Relaxed surfaces of CdS (P63mc)

Miller indices refer to the conventional cell with roughly a = 4.1 Å, c = 6.7 Å. A slab's termination, or an adsorbate's site, needn't be the most stable one. Unless it was free, the lattice is the bulk crystal's, which may come from another functional.

A (11-20) slab (14 Cd and 14 S atoms), relaxed in r2SCAN+rVV10:
28
Lattice="6.7333 0 0 0 7.179 0 0 0 26.8145" pbc="T T F"
S 5.928 2.258 7.037
S 2.561 4.921 7.037
Cd 3.617 2.791 7.639
Cd 0.25 4.388 7.639
Cd 6.669 1.172 9.176
Cd 3.302 6.007 9.176
S 2.495 1.235 9.262
S 5.861 5.944 9.262
S 5.861 2.369 11.303
S 2.495 4.81 11.303
Cd 3.316 2.406 11.363
Cd 6.683 4.774 11.363
S 2.473 1.196 13.407
Cd 6.662 1.206 13.407
Cd 3.296 5.973 13.407
S 5.84 5.983 13.407
Cd 3.316 2.406 15.451
S 5.861 2.369 15.512
S 2.495 4.81 15.512
Cd 6.683 4.774 15.451
S 2.495 1.235 17.553
Cd 6.669 1.172 17.638
S 5.861 5.944 17.553
Cd 3.302 6.007 17.638
Cd 3.617 2.791 19.176
Cd 0.25 4.388 19.176
S 5.928 2.258 19.778
S 2.561 4.921 19.778

A (21-30) slab (16 Cd and 16 S atoms), relaxed in r2SCAN+rVV10:
32
Lattice="6.7333 0 0 0 10.9662 0 0 0 24.3292" pbc="T T F"
S 2.553 8.715 7.021
S 5.914 6.109 7.562
Cd 0.263 8.298 7.752
Cd 3.597 6.746 8.024
S 2.558 1.675 8.312
Cd 3.248 10.3 8.854
Cd 0.272 1.351 9.039
S 5.826 10.127 9.043
S 2.483 5.475 9.883
Cd 6.658 5.451 9.868
Cd 3.28 3.066 10.251
S 5.833 3.095 10.372
S 2.464 9.418 11.173
Cd 6.644 9.364 11.362
S 5.838 6.998 11.743
Cd 3.285 7.054 11.683
Cd 6.652 2.346 12.646
S 2.471 2.402 12.586
Cd 3.277 0.035 12.967
S 5.831 10.948 13.156
S 2.467 6.305 13.957
Cd 6.647 6.334 14.079
S 5.849 3.925 14.446
Cd 3.291 3.949 14.461
Cd 3.638 8.048 15.29
S 2.459 10.238 15.286
Cd 6.615 10.066 15.475
S 5.925 7.725 16.017
Cd 0.231 2.654 16.305
Cd 3.63 1.102 16.578
S 2.548 3.291 16.767
S 5.919 0.685 17.308
